Relaxed point defects in Li6CdGe3Te2Se4S4 (C2)

Each is one defect in a periodic cell, named by the atoms that it adds and removes. Nearby atoms may have rearranged, and its site needn't be the most stable one. Unless it was free, the lattice is the bulk crystal's, which may come from another functional.

Li in place of one S atom (Cd3Ge9Li19S11Se12Te6, charge +2, atomic moments summing to 0.6 μB), relaxed in r2SCAN:
60
Lattice="6.3142 -8.8282 0.0111 6.3142 8.8282 0.0111 -0.0224 0 12.8191" pbc="T T T"
Ge 6.366 8.722 0.043
Ge 6.302 -3.254 0.057
Ge 6.354 2.749 0.051
Se 4.495 1.504 0.638
Se 4.366 -4.441 0.703
Se 10.715 -1.159 0.743
Li 10.412 1.763 0.888
Li 2.756 -2.582 1.432
Li 2.895 3.281 1.441
Li 8.617 0.093 1.648
Te 6.987 -7.255 2.034
Te 6.955 4.43 1.993
Te 6.701 -1.71 2.154
Li 4.907 6.245 2.739
Li 4.813 0.326 2.792
Li 4.88 -5.477 2.961
S 9.479 1.681 3.296
S 3.063 -1.202 3.367
S 3.298 4.598 3.391
Ge 7.675 2.83 3.929
Ge 1.278 -0.085 3.977
Ge 7.811 -3.185 4.096
S 5.949 1.558 4.499
S 5.857 7.496 4.548
Li 10.272 0.09 4.989
Li 4.034 2.983 5.034
Li 3.489 -2.623 5.162
Se 8.483 -1.582 5.717
Se 2.038 1.413 5.666
Se 8.408 4.227 5.699
Cd 6.478 -0.015 6.485
Cd 6.364 5.831 6.483
Cd 6.416 -6.318 6.993
Se 4.421 -1.566 7.197
Se 4.373 4.245 7.201
Se 10.519 1.217 7.287
Li 2.51 0.024 7.83
Li 8.866 -2.915 7.865
Li 8.722 2.947 7.888
S 6.841 -4.255 8.327
S 6.827 7.502 8.405
S 6.836 1.558 8.485
Ge 5.012 -3.091 8.912
Ge 5.025 2.778 8.941
Ge 11.283 -0.243 9.006
S 3.206 -4.22 9.411
S 3.21 1.656 9.462
S 9.554 -1.419 9.621
Li 7.855 -5.576 10.11
Li 7.802 6.148 10.137
Li 7.81 0.148 10.206
Te 5.7 -7.335 10.861
Te 5.661 -1.551 10.946
Te 5.724 4.387 10.913
Li 3.534 0.36 11.44
Li 9.747 3.313 11.387
Li 9.905 -2.635 11.648
Se 8.189 -4.408 12.284
Se 1.859 -1.369 12.254
Se 8.214 1.466 12.331

Li in place of one Se atom (Cd3Ge9Li19S12Se11Te6, charge +1), relaxed in r2SCAN:
60
Lattice="6.3142 -8.8282 0.0111 6.3142 8.8282 0.0111 -0.0224 0 12.8191" pbc="T T T"
Ge 5.922 -3.664 0.076
Se 10.74 -1.439 0.618
Se 4.532 1.561 0.666
Li 9.48 2.973 1.153
Li 2.96 -2.239 1.348
Li 2.838 3.327 1.345
Li 8.84 0.02 1.4
Te 7.031 -7.383 1.917
Te 6.739 -1.707 1.91
Te 7.135 4.479 1.892
Li 4.873 6.119 2.719
Li 4.959 0.26 2.787
S 9.392 1.635 3.208
Li 5.166 -6.133 3.414
S 9.435 -4.249 3.374
S 3.162 -1.225 3.43
Ge 7.642 -3.089 3.91
Ge 7.649 2.849 3.926
Ge 1.34 -0.114 3.952
S 5.856 7.49 4.44
S 5.889 1.648 4.495
S 5.846 -4.266 4.566
Li 3.949 -2.845 5.033
Li 10.193 0.004 4.961
Li 3.879 2.984 5.002
Se 8.362 -1.607 5.622
Se 8.401 4.307 5.609
Se 1.997 1.369 5.672
Cd 6.336 5.857 6.393
Cd 6.334 -5.881 6.539
Cd 6.402 -0.015 6.454
Se 4.362 -1.554 7.168
Se 10.611 1.319 7.15
Se 4.356 4.261 7.152
Li 8.736 2.981 7.715
Li 8.773 -2.919 7.791
Li 2.455 0.029 7.809
S 6.799 7.474 8.335
S 6.814 -4.254 8.422
S 6.88 1.586 8.428
Ge 5 -3.035 8.908
Ge 11.295 -0.181 8.869
Ge 5.042 2.777 8.868
S 3.162 -4.19 9.312
S 3.266 1.629 9.427
S 9.52 -1.325 9.464
Li 7.887 -5.63 10.094
Li 7.773 6.126 10.079
Li 7.683 0.076 10.181
Li 9.73 2.83 10.719
Te 5.767 -7.397 10.802
Te 5.669 4.422 10.834
Te 5.593 -1.638 11.018
Li 3.604 0.374 11.428
Li 9.711 -2.676 11.466
Se 1.878 -1.366 12.142
Se 8.055 -4.44 12.242
Se 8.255 1.559 12.246
Ge 6.318 2.799 12.785
Ge 6.273 8.609 12.806

Li in place of one Se atom (Cd3Ge9Li19S12Se11Te6, charge +3), loosely relaxed in r2SCAN:
60
Lattice="6.3142 -8.8282 0.0111 6.3142 8.8282 0.0111 -0.0224 0 12.8191" pbc="T T T"
Ge 6.36 2.717 0.02
Ge 6.322 8.511 0.045
Se 4.561 1.418 0.643
Se 10.751 -1.489 0.686
Li 9.179 0.365 1.369
Li 2.932 3.168 1.513
Li 2.373 -2.358 1.652
Te 7.029 -7.43 1.938
Te 6.953 4.318 2.013
Te 6.982 -1.532 2.104
Li 4.863 6.108 2.805
Li 4.822 0.308 2.851
Li 4.962 -5.918 3.005
S 9.419 1.54 3.424
S 9.51 -4.323 3.465
S 3.147 -1.248 3.51
Ge 1.329 -0.118 4.029
Ge 7.673 2.733 3.986
Ge 7.752 -3.203 4.08
S 5.859 -4.297 4.501
S 5.819 7.528 4.487
S 5.906 1.526 4.589
Li 3.971 -2.866 5.086
Li 10.195 0.032 5.142
Li 3.951 2.9 5.105
Se 8.35 4.352 5.563
Se 2.001 1.366 5.728
Se 8.399 -1.695 5.766
Cd 6.262 5.821 6.348
Cd 6.283 -5.943 6.468
Cd 6.411 -0.101 6.545
Se 4.349 4.214 7.231
Se 4.334 -1.633 7.298
Se 10.547 1.392 7.332
Li 8.545 3.11 7.63
Li 2.424 0.029 7.848
Li 8.816 -2.953 7.939
S 6.76 7.478 8.278
S 6.824 -4.336 8.42
S 6.91 1.542 8.501
Ge 5.007 -3.203 8.906
Ge 11.32 -0.185 8.941
Ge 5.066 2.744 8.93
S 3.162 -4.313 9.475
S 3.297 1.579 9.494
S 9.494 -1.26 9.552
Li 9.509 2.093 9.869
Li 7.756 6.195 9.949
Li 7.845 -5.738 10.049
Li 7.599 0.087 10.343
Te 5.768 -7.442 10.923
Te 5.737 4.379 10.883
Te 5.478 -1.671 11.059
Li 10.018 -2.636 11.42
Li 3.346 0.445 11.544
Li 8.806 4.304 11.798
Se 1.897 -1.54 12.183
Se 8.378 1.729 12.207
Se 8.305 -4.496 12.251
Ge 6.921 -2.832 12.775

Li in place of one Se atom (Cd3Ge9Li19S12Se11Te6, charge -1), loosely relaxed in r2SCAN:
60
Lattice="6.3142 -8.8282 0.0111 6.3142 8.8282 0.0111 -0.0224 0 12.8191" pbc="T T T"
Ge 6.228 -3.204 0.018
Ge 6.242 2.688 0.034
Se 10.609 -1.442 0.504
Se 4.316 -4.35 0.666
Se 4.374 1.487 0.707
Li 9 0.276 1.38
Li 2.51 3.079 1.408
Li 2.735 -2.52 1.509
Te 6.769 -7.57 2.046
Te 6.94 -1.628 2.025
Te 6.888 4.34 1.998
Li 4.54 6.036 2.532
Li 4.798 -5.731 2.736
Li 4.801 0.112 2.797
S 9.332 1.519 3.402
S 9.3 -4.506 3.47
S 3.081 -1.355 3.531
Ge 7.5 -3.277 4.017
Ge 7.594 2.702 3.973
Ge 1.182 -0.277 4.263
S 5.633 6.971 4.442
S 5.685 1.619 4.523
S 5.81 -4.533 4.579
Li 5.193 4.369 4.557
Li 3.908 -3.042 5.016
Li 10.196 -0.226 5.002
Li 3.257 2.599 5.259
Se 8.215 -1.711 5.657
Se 8.258 4.183 5.692
Cd 6.216 -0.117 6.418
Cd 7.049 -6.492 6.48
Cd 6.329 5.867 6.626
Se 10.708 1.229 7.052
Se 4.175 -1.623 7.16
Se 4.309 4.174 7.173
Li 8.629 -3.044 7.798
Li 2.351 0.183 7.767
Li 8.855 2.842 7.798
S 6.66 -4.355 8.293
S 6.814 1.504 8.357
S 6.825 7.509 8.428
Ge 11.233 -0.173 8.844
Ge 4.932 -3.13 8.882
Ge 5.011 2.697 8.915
S 3.131 -4.291 9.432
S 9.492 -1.404 9.391
S 3.246 1.564 9.536
Li 7.718 -5.685 10.001
Li 7.75 0.114 10.118
Li 7.761 6.078 10.145
Te 5.613 -7.411 10.812
Te 5.597 -1.512 10.907
Te 5.628 4.347 10.868
Li 9.74 -2.722 11.373
Li 9.807 3.259 11.447
Li 3.481 0.249 11.532
Se 8.069 -4.446 12.202
Se 1.774 -1.471 12.243
Se 8.111 1.507 12.207
Ge 6.205 8.607 12.823

Li in place of one Se atom (Cd3Ge9Li19S12Se11Te6, charge -3), relaxed in r2SCAN:
60
Lattice="6.3142 -8.8282 0.0111 6.3142 8.8282 0.0111 -0.0224 0 12.8191" pbc="T T T"
Ge 6.302 -3.092 0.029
Ge 6.339 8.62 0.021
Ge 6.286 2.673 0.093
Se 10.762 -1.441 0.629
Se 4.36 1.494 0.647
Se 4.482 -4.377 0.664
Li 2.556 -2.828 1.293
Li 9.209 0.364 1.439
Li 2.687 3.24 1.413
Te 7.064 -7.543 2.001
Te 6.972 -1.471 2.013
Te 6.926 4.152 2.104
Li 5.133 -5.648 2.733
Li 4.847 5.969 2.679
Li 4.535 -0.041 2.783
S 2.976 -1.75 3.289
S 9.817 1.611 3.347
S 9.336 -4.356 3.514
Ge 7.556 -3.101 4.02
Ge 7.782 2.218 4.117
Ge 1.464 -0.313 4.194
S 5.763 7.251 4.44
S 5.887 -4.37 4.592
S 4.537 1.246 4.731
Li 5.178 3.478 4.759
Li 10.318 -0.067 4.98
Li 2.57 2.413 4.971
Li 3.856 -3.085 5.055
Se 8.181 -1.476 5.644
Se 8.289 4.151 5.705
Cd 5.997 0.027 6.292
Cd 6.378 5.839 6.424
Cd 6.784 -6.458 6.673
Se 4.119 -1.659 7.235
Se 10.484 1.261 7.187
Se 4.289 4.286 7.155
Li 2.315 0.299 7.533
Li 8.6 -2.911 7.772
Li 8.714 2.984 7.87
S 6.742 1.549 8.313
S 6.785 7.543 8.314
S 6.643 -4.261 8.376
Ge 11.213 -0.188 8.857
Ge 4.965 2.786 8.871
Ge 4.878 -3.091 8.952
S 3.191 1.623 9.436
S 9.505 -1.426 9.497
S 3.14 -4.293 9.592
Li 7.719 -5.632 10.032
Li 7.699 6.108 10.024
Li 7.764 0.176 10.056
Te 5.643 -7.428 10.823
Te 5.601 -1.431 10.911
Te 5.665 4.331 10.89
Li 3.457 0.333 11.447
Li 9.892 -2.679 11.472
Li 9.868 3.193 11.525
Se 1.829 -1.468 12.116
Se 8.144 -4.336 12.199
Se 8.141 1.457 12.213

Li in place of one Se atom (Cd3Ge9Li19S12Se11Te6, charge +2, atomic moments summing to 0.6 μB), relaxed in r2SCAN:
60
Lattice="6.3142 -8.8282 0.0111 6.3142 8.8282 0.0111 -0.0224 0 12.8191" pbc="T T T"
Ge 6.356 2.714 0.022
Ge 6.342 8.524 0.049
Ge 6.475 -3.346 0.114
Se 10.767 -1.465 0.697
Se 4.581 1.403 0.675
Li 9.132 0.338 1.372
Li 2.953 3.21 1.449
Li 2.463 -2.365 1.632
Te 7.056 -7.417 1.936
Te 6.997 -1.584 2.018
Te 6.973 4.336 2.004
Li 4.858 6.097 2.802
Li 4.957 -5.893 2.944
Li 4.96 0.206 2.853
S 9.414 1.553 3.418
S 9.486 -4.314 3.458
S 3.144 -1.227 3.514
Ge 7.718 -3.146 4.011
Ge 1.327 -0.093 4.024
Ge 7.668 2.748 3.989
S 5.85 -4.299 4.473
S 5.813 7.544 4.476
S 5.895 1.561 4.6
Li 3.982 -2.871 5.071
Li 10.168 0.034 5.143
Li 3.917 2.92 5.089
Se 8.344 4.37 5.567
Se 1.981 1.382 5.737
Se 8.392 -1.704 5.767
Cd 6.245 5.838 6.345
Cd 6.271 -5.893 6.463
Cd 6.422 -0.09 6.539
Se 4.339 4.224 7.237
Se 4.35 -1.635 7.272
Se 10.548 1.409 7.334
Li 8.552 3.151 7.654
Li 2.463 0.031 7.835
Li 8.766 -2.977 7.947
S 6.772 7.493 8.267
S 6.786 -4.353 8.456
S 6.918 1.571 8.497
Ge 11.326 -0.176 8.937
Ge 5.065 2.752 8.937
Ge 5.011 -3.134 8.969
S 3.151 -4.271 9.492
S 9.51 -1.268 9.532
S 3.312 1.566 9.497
Li 9.573 2.165 9.895
Li 7.735 6.208 9.962
Li 7.891 -5.724 10.108
Li 7.645 0.088 10.328
Te 5.796 -7.446 10.909
Te 5.696 4.39 10.903
Te 5.604 -1.671 11.058
Li 9.879 -2.587 11.48
Li 3.555 0.307 11.493
Li 8.764 4.341 11.812
Se 8.347 -4.476 12.231
Se 1.917 -1.529 12.184
Se 8.388 1.752 12.2

Li in place of one Se atom (Cd3Ge9Li19S12Se11Te6, charge -2, atomic moments summing to 0.5 μB), loosely relaxed in r2SCAN:
60
Lattice="6.3142 -8.8282 0.0111 6.3142 8.8282 0.0111 -0.0224 0 12.8191" pbc="T T T"
Ge 6.309 -3.104 0.029
Ge 6.292 2.656 0.048
Ge 6.376 8.584 0.029
Se 4.463 -4.356 0.646
Se 10.793 -1.479 0.596
Se 4.386 1.455 0.631
Li 2.598 -2.755 1.334
Li 9.21 0.29 1.415
Li 2.718 3.208 1.435
Te 7.066 -7.543 1.992
Te 6.9 -1.443 2.023
Te 6.951 4.204 2.015
Li 5.103 -5.698 2.653
Li 4.83 5.939 2.666
Li 4.439 0.05 2.913
S 9.793 1.589 3.313
S 2.869 -1.675 3.373
S 9.294 -4.33 3.525
Ge 7.714 2.163 3.901
Ge 7.528 -3.084 3.999
Ge 1.328 -0.256 4.252
S 5.676 7.261 4.417
S 5.801 -4.365 4.534
S 4.429 1.239 4.948
Li 3.674 -3.168 5.021
Li 10.237 -0.079 4.965
Li 5.44 3.367 4.99
Li 2.746 2.748 5.242
Se 8.144 -1.512 5.68
Se 8.118 4.049 5.665
Cd 5.984 -0.046 6.345
Cd 6.345 5.901 6.409
Cd 6.505 -6.066 6.5
Se 10.621 1.311 7.137
Se 4.154 -1.811 7.217
Se 4.265 4.312 7.191
Li 2.509 0.204 7.433
Li 8.652 -2.867 7.808
Li 8.694 2.927 7.816
S 6.72 1.508 8.329
S 6.867 7.577 8.291
S 6.746 -4.293 8.448
Ge 11.329 -0.128 8.864
Ge 4.952 2.76 8.866
Ge 4.897 -3.18 8.97
S 9.572 -1.327 9.444
S 3.159 1.583 9.359
S 3.163 -4.386 9.567
Li 7.75 6.077 10.008
Li 7.785 -5.665 10.142
Li 7.788 0.191 10.057
Te 5.688 -7.409 10.873
Te 5.635 -1.474 10.864
Te 5.658 4.315 10.853
Li 9.904 -2.634 11.408
Li 3.492 0.309 11.405
Li 9.865 3.161 11.543
Se 1.868 -1.481 12.106
Se 8.148 1.429 12.202
Se 8.195 -4.299 12.25

Li in place of one Te atom (Cd3Ge9Li19S12Se12Te5, charge +1), loosely relaxed in r2SCAN:
60
Lattice="6.3142 -8.8282 0.0111 6.3142 8.8282 0.0111 -0.0224 0 12.8191" pbc="T T T"
Ge 6.457 8.37 0.521
Se 4.308 1.662 0.612
Se 4.771 -4.668 0.718
Se 10.749 -1.671 0.812
Li 3.843 4.257 0.975
Li 2.89 -2.942 1.327
Li 9.114 0.195 1.43
Li 7.418 -5.482 1.627
Te 6.86 -1.441 1.98
Te 6.902 4.292 2.003
Li 4.648 0.208 2.658
Li 4.636 5.942 2.982
Li 4.276 -5.32 3.067
S 9.077 -4.468 3.215
S 2.99 -1.462 3.201
S 9.363 1.522 3.424
Ge 1.104 -0.35 3.501
Ge 7.499 -3.085 3.947
Ge 7.547 2.65 3.967
S 5.753 1.441 4.468
S 5.72 7.356 4.457
S 5.713 -4.247 4.579
Li 3.765 2.837 4.913
Li 3.725 -2.867 5.051
Li 10.201 -0.006 5.138
Se 1.805 1.212 5.233
Se 8.331 -1.716 5.675
Se 8.283 4.155 5.662
Cd 6.296 -6.031 6.39
Cd 6.301 -0.139 6.445
Cd 6.312 5.788 6.45
Se 4.281 4.164 7.094
Se 4.272 -1.684 7.209
Se 10.655 1.265 7.351
Li 2.351 0.031 7.611
Li 8.756 -3.042 7.851
Li 8.735 2.893 7.881
S 6.791 -4.407 8.377
S 6.774 1.499 8.368
S 6.838 7.405 8.38
Ge 4.951 2.7 8.842
Ge 4.982 -3.213 8.887
Ge 11.361 -0.253 9.048
S 3.162 1.544 9.378
S 3.227 -4.354 9.525
S 9.54 -1.412 9.475
Li 7.69 -5.822 10.143
Li 7.809 0.15 10.102
Li 7.844 6.082 10.125
Te 5.719 4.308 10.807
Te 5.628 -1.541 10.852
Te 5.733 -7.643 11.175
Li 9.944 -2.655 11.428
Li 3.426 0.309 11.452
Li 9.953 3.116 11.489
Se 8.21 -4.395 12.202
Se 8.187 1.429 12.243
Se 1.919 -1.575 12.327
Ge 6.351 -3.111 12.815
Ge 6.302 2.652 12.799

Li in place of one Te atom (Cd3Ge9Li19S12Se12Te5, charge +3), loosely relaxed in r2SCAN:
60
Lattice="6.3142 -8.8282 0.0111 6.3142 8.8282 0.0111 -0.0224 0 12.8191" pbc="T T T"
Ge 6.216 -3.206 0.049
Se 4.345 -4.434 0.638
Se 10.624 -1.553 0.651
Se 4.243 1.622 0.705
Li 3.959 4.521 0.854
Li 8.936 0.296 1.406
Li 2.643 -2.762 1.463
Li 2.12 2.9 1.655
Te 6.872 -1.559 1.988
Te 6.892 4.309 1.996
Li 4.838 0.246 2.737
Li 4.586 -5.538 2.808
Li 4.923 6.081 2.93
S 9.396 -4.349 3.238
S 3.088 -1.344 3.399
S 9.388 1.554 3.36
Ge 7.627 -3.165 3.906
Ge 7.609 2.681 3.982
S 5.908 -4.476 4.444
Ge 1.486 -0.472 4.496
S 5.835 1.474 4.516
S 5.849 7.465 4.633
Li 3.981 2.95 4.936
Li 3.998 -3.055 5.027
Li 10.109 -0.004 5.025
Se 8.354 -1.754 5.641
Se 8.33 4.218 5.636
Se 2.042 1.342 5.731
Cd 6.218 -5.97 6.52
Cd 6.335 -0.171 6.454
Cd 6.293 5.631 6.574
Se 10.526 1.266 7.134
Se 4.296 -1.731 7.172
Se 4.207 4.162 7.163
Li 8.644 -3.05 7.806
Li 8.676 2.913 7.825
Li 2.46 -0.103 7.905
S 6.746 1.529 8.355
S 6.747 7.403 8.378
S 6.738 -4.408 8.462
Ge 11.195 -0.27 8.784
Ge 4.929 -3.19 8.933
Ge 4.923 2.681 8.87
S 9.42 -1.396 9.378
S 3.144 -4.345 9.467
S 3.158 1.542 9.478
Li 7.708 0.158 10.062
Li 7.76 6.027 10.113
Li 7.742 -5.787 10.164
Te 5.512 -7.49 10.804
Te 5.634 -1.583 10.888
Te 5.591 4.333 10.856
Li 9.583 -2.756 11.309
Li 3.56 0.34 11.462
Li 9.666 3.213 11.484
Se 8.03 1.412 12.209
Se 1.816 -1.395 12.28
Ge 6.032 8.205 12.339
Se 8.043 -4.564 12.353
Ge 6.204 2.668 12.825

Li in place of one Te atom (Cd3Ge9Li19S12Se12Te5, charge -1), relaxed in r2SCAN:
60
Lattice="6.3142 -8.8282 0.0111 6.3142 8.8282 0.0111 -0.0224 0 12.8191" pbc="T T T"
Ge 6.254 -3.284 0.032
Ge 6.28 2.718 0.042
Ge 6.342 8.769 0.352
Se 4.367 -4.483 0.63
Se 10.73 -1.646 0.685
Se 4.324 1.598 0.697
Li 3.854 4.583 0.942
Li 2.812 -2.563 1.437
Li 9.056 0.104 1.36
Li 2.002 2.566 1.654
Te 6.867 -1.608 1.958
Te 6.901 4.373 2.017
Li 4.767 0.13 2.731
Li 4.67 -5.689 2.781
Li 4.72 6.156 2.955
S 9.26 -4.491 3.253
S 9.345 1.49 3.328
S 3.083 -1.334 3.444
Ge 1.278 0.076 3.675
Ge 7.537 -3.241 3.902
Ge 7.599 2.692 3.936
S 5.774 -4.453 4.492
S 5.801 1.487 4.462
S 5.862 7.465 4.476
Li 3.82 -2.976 4.984
Li 10.206 -0.105 4.98
Li 3.813 2.852 5.062
Se 8.298 -1.777 5.601
Se 8.305 4.152 5.659
Se 2.066 1.222 5.778
Cd 6.29 -0.145 6.4
Cd 6.323 5.858 6.354
Cd 6.382 -6.113 6.459
Se 10.56 1.223 7.101
Se 4.286 -1.714 7.185
Se 4.333 4.195 7.175
Li 8.717 -3.059 7.79
Li 8.742 2.865 7.823
Li 2.388 -0.06 7.882
S 6.773 -4.405 8.38
S 6.771 1.492 8.365
S 6.748 7.367 8.393
Ge 4.964 -3.21 8.887
Ge 11.253 -0.222 8.867
Ge 4.966 2.703 8.902
S 9.44 -1.402 9.368
S 3.154 -4.315 9.451
S 3.222 1.535 9.537
Li 7.645 -5.869 10.12
Li 7.769 0.15 10.098
Li 7.799 6.133 10.194
Te 5.554 -7.55 10.84
Te 5.686 -1.625 10.882
Te 5.662 4.349 10.863
Li 9.755 -2.622 11.393
Li 9.856 3.127 11.387
Li 3.517 0.204 11.533
Se 8.095 1.449 12.241
Se 8.083 -4.618 12.323
Se 1.798 -1.442 12.291

Li in place of one Te atom (Cd3Ge9Li19S12Se12Te5, charge +2, atomic moments summing to 0.6 μB), relaxed in r2SCAN:
60
Lattice="6.3142 -8.8282 0.0111 6.3142 8.8282 0.0111 -0.0224 0 12.8191" pbc="T T T"
Ge 6.223 -3.227 0.017
Se 4.369 -4.485 0.601
Se 10.65 -1.575 0.688
Se 4.271 1.62 0.689
Li 3.961 4.593 0.82
Li 2.689 -2.746 1.379
Li 8.961 0.199 1.394
Li 2.129 2.881 1.562
Te 6.824 -1.578 1.973
Te 6.895 4.326 1.99
Li 4.814 0.25 2.728
Li 4.63 -5.609 2.766
Li 4.853 6.11 2.899
S 9.352 -4.386 3.217
S 9.37 1.538 3.339
S 3.065 -1.347 3.386
Ge 7.598 -3.183 3.888
Ge 7.605 2.692 3.948
S 5.869 -4.481 4.441
Ge 1.458 -0.477 4.48
S 5.834 1.473 4.5
S 5.828 7.447 4.628
Li 3.967 2.935 4.928
Li 3.967 -3.058 5.017
Li 10.1 0.001 5.026
Se 8.343 -1.768 5.622
Se 8.31 4.204 5.638
Se 2.016 1.338 5.724
Cd 6.339 -0.162 6.45
Cd 6.178 -5.98 6.523
Cd 6.277 5.627 6.589
Se 4.29 -1.715 7.153
Se 10.518 1.244 7.156
Se 4.201 4.131 7.17
Li 8.665 -3.049 7.804
Li 8.684 2.904 7.828
Li 2.447 -0.094 7.918
S 6.737 -4.388 8.428
S 6.745 1.52 8.371
S 6.75 7.398 8.363
Ge 4.924 -3.179 8.914
Ge 11.224 -0.251 8.865
Ge 4.914 2.668 8.904
S 3.125 -4.31 9.444
S 9.424 -1.401 9.366
S 3.153 1.525 9.517
Li 7.676 -5.816 10.146
Li 7.731 0.154 10.078
Li 7.731 6.069 10.123
Te 5.53 -7.514 10.84
Te 5.641 -1.582 10.874
Te 5.599 4.34 10.852
Li 9.658 -2.629 11.36
Li 9.743 3.166 11.408
Li 3.512 0.247 11.51
Se 1.801 -1.466 12.247
Se 8.059 1.426 12.224
Se 8.082 -4.521 12.296
Ge 6.225 2.684 12.819
Ge 6.194 8.53 12.828

Li in place of one Ge atom (Cd3Ge8Li19S12Se12Te6, charge -3), loosely relaxed in r2SCAN:
60
Lattice="6.3142 -8.8282 0.0111 6.3142 8.8282 0.0111 -0.0224 0 12.8191" pbc="T T T"
Ge 6.356 -3.105 0.084
Ge 6.341 8.642 0.078
Se 4.45 -4.38 0.563
Se 4.45 1.553 0.579
Se 10.768 -1.379 0.717
Li 2.841 -2.644 1.393
Li 8.886 0.228 1.358
Li 2.905 3.398 1.479
Te 7.016 4.361 1.938
Te 6.986 -7.34 2.002
Te 6.95 -1.583 1.995
Li 4.913 0.133 2.636
Li 4.708 -5.726 2.737
Li 4.821 6.003 2.769
S 3.084 -1.329 3.384
S 9.31 1.526 3.351
S 3.354 4.429 3.437
Ge 7.557 2.705 3.928
Ge 1.324 -0.143 3.963
Li 7.686 -3.399 4.074
S 5.618 -4.48 4.418
S 5.796 7.513 4.438
S 5.799 1.474 4.476
Li 3.878 2.857 4.949
Li 3.881 -3.06 4.991
Li 10.089 -0.001 5.107
Se 8.428 -1.656 5.736
Se 1.974 1.28 5.731
Se 8.183 4.228 5.653
Cd 6.209 -5.883 6.28
Cd 6.123 5.804 6.316
Cd 6.509 -0.177 6.387
Se 4.298 -1.626 7.117
Se 4.193 4.2 7.174
Se 10.614 1.3 7.273
Li 8.686 -2.847 7.831
Li 2.411 -0.05 7.835
Li 8.705 2.938 7.807
S 6.765 -4.333 8.348
S 6.74 7.386 8.342
S 6.751 1.573 8.357
Ge 4.985 -3.093 8.834
Ge 4.949 2.768 8.88
Ge 11.286 -0.207 8.951
S 3.191 -4.255 9.405
S 3.179 1.597 9.478
S 9.544 -1.374 9.598
Li 7.771 -5.642 10.09
Li 7.746 0.179 10.069
Li 7.772 6.089 10.1
Te 5.668 -1.535 10.828
Te 5.666 4.393 10.847
Te 5.711 -7.412 10.876
Li 3.587 0.275 11.43
Li 9.9 3.283 11.387
Li 9.871 -2.662 11.581
Se 8.218 1.551 12.121
Se 8.166 -4.393 12.206
Se 1.865 -1.429 12.209
Ge 6.329 2.729 12.796

Li in place of one Ge atom (Cd3Ge8Li19S12Se12Te6, charge -2, atomic moments summing to 0.6 μB), loosely relaxed in r2SCAN:
60
Lattice="6.3142 -8.8282 0.0111 6.3142 8.8282 0.0111 -0.0224 0 12.8191" pbc="T T T"
Ge 6.381 8.644 0.047
Ge 6.432 -3.214 0.064
Se 4.477 -4.374 0.608
Se 4.575 1.403 0.649
Se 10.801 -1.37 0.666
Li 2.869 3.208 1.302
Li 2.825 -2.646 1.408
Li 8.946 0.226 1.355
Te 6.962 4.384 1.948
Te 6.967 -7.349 1.99
Te 7.257 -1.87 2.101
Li 4.677 -5.775 2.74
Li 4.83 6.109 2.735
Li 5.052 0.026 2.769
S 9.36 -4.158 3.1
S 3.108 -1.341 3.404
S 9.241 1.52 3.355
Ge 1.342 -0.139 3.942
Ge 7.53 2.744 3.944
Li 7.537 -3.526 4.441
S 5.507 -4.553 4.471
S 5.704 1.597 4.489
S 5.816 7.523 4.465
Li 3.738 3.075 4.804
Li 3.851 -3.05 5.053
Li 10.101 0.027 5.095
Se 8.357 -1.57 5.678
Se 1.98 1.346 5.673
Se 8.173 4.241 5.675
Cd 6.123 -5.949 6.337
Cd 6.431 -0.099 6.385
Cd 6.179 5.851 6.385
Se 4.296 -1.602 7.168
Se 4.184 4.265 7.155
Se 10.563 1.264 7.293
Li 8.668 -2.781 7.796
Li 2.406 0.004 7.805
Li 8.713 2.967 7.828
S 6.776 -4.299 8.292
S 6.758 1.598 8.349
S 6.767 7.417 8.372
Ge 4.95 2.786 8.847
Ge 5.006 -3.088 8.866
Ge 11.278 -0.221 8.97
S 3.22 -4.254 9.435
S 3.206 1.599 9.464
S 9.539 -1.392 9.602
Li 7.759 -5.673 9.967
Li 7.773 0.198 10.07
Li 7.794 6.091 10.116
Te 5.727 -7.411 10.859
Te 5.731 -1.545 10.881
Te 5.667 4.365 10.857
Li 3.625 0.281 11.427
Li 9.944 3.291 11.414
Li 9.868 -2.705 11.569
Se 8.191 -4.505 12.094
Se 8.261 1.551 12.141
Se 1.913 -1.42 12.208
Ge 6.359 2.703 12.806

Cd in place of one S atom (Cd4Ge9Li18S11Se12Te6, charge +2), loosely relaxed in r2SCAN:
60
Lattice="6.3142 -8.8282 0.0111 6.3142 8.8282 0.0111 -0.0224 0 12.8191" pbc="T T T"
Ge 6.163 2.684 0.018
Ge 6.272 -3.108 0.139
Ge 12.456 -0.16 0.051
Se 4.416 -4.392 0.645
Se 10.576 -1.414 0.661
Se 4.312 1.417 0.689
Li 2.776 -2.589 1.409
Li 8.89 0.305 1.493
Te 6.8 -7.396 2.087
Te 6.838 -1.496 2.079
Cd 3.299 4.398 2.066
Te 6.391 4.265 2.163
Li 5.874 6.885 2.409
Li 4.771 -5.565 2.813
Li 4.728 0.186 2.839
S 9.329 1.741 3.343
S 3.02 -1.366 3.435
Ge 7.801 -3.286 3.808
Ge 1.327 -0.144 4.079
Ge 7.542 2.722 4.099
S 5.91 -4.325 4.47
S 5.897 1.331 4.605
S 5.823 7.521 4.622
Li 3.939 -2.961 5.048
Li 10.156 0.087 4.969
Li 4.128 2.62 5.387
Se 8.545 -1.811 5.562
Se 2.028 1.369 5.727
Se 8.264 4.263 5.719
Cd 6.285 -5.9 6.43
Cd 6.536 -0.308 6.511
Cd 6.274 5.824 6.536
Se 4.357 -1.645 7.208
Se 10.599 1.351 7.173
Se 4.278 4.202 7.268
Li 8.744 -2.93 7.834
Li 2.472 0.005 7.885
Li 8.708 2.942 7.883
S 6.803 -4.319 8.393
S 6.789 1.502 8.416
S 6.803 7.49 8.419
Ge 4.991 -3.136 8.924
Ge 11.308 -0.128 8.873
Ge 4.993 2.692 8.963
S 9.526 -1.27 9.446
S 3.177 -4.231 9.473
S 3.209 1.564 9.62
Li 7.832 -5.615 10.079
Li 7.859 0.292 10.193
Li 7.761 6.13 10.168
Te 5.593 -7.319 10.899
Te 5.816 -1.576 10.883
Te 5.632 4.368 10.893
Li 9.854 -2.594 11.381
Li 3.7 0.037 11.429
Li 9.749 3.335 11.464
Se 1.717 -1.375 12.296
Se 8.112 1.611 12.33
Se 8.269 -4.316 12.456
Li 2.038 1.999 12.675
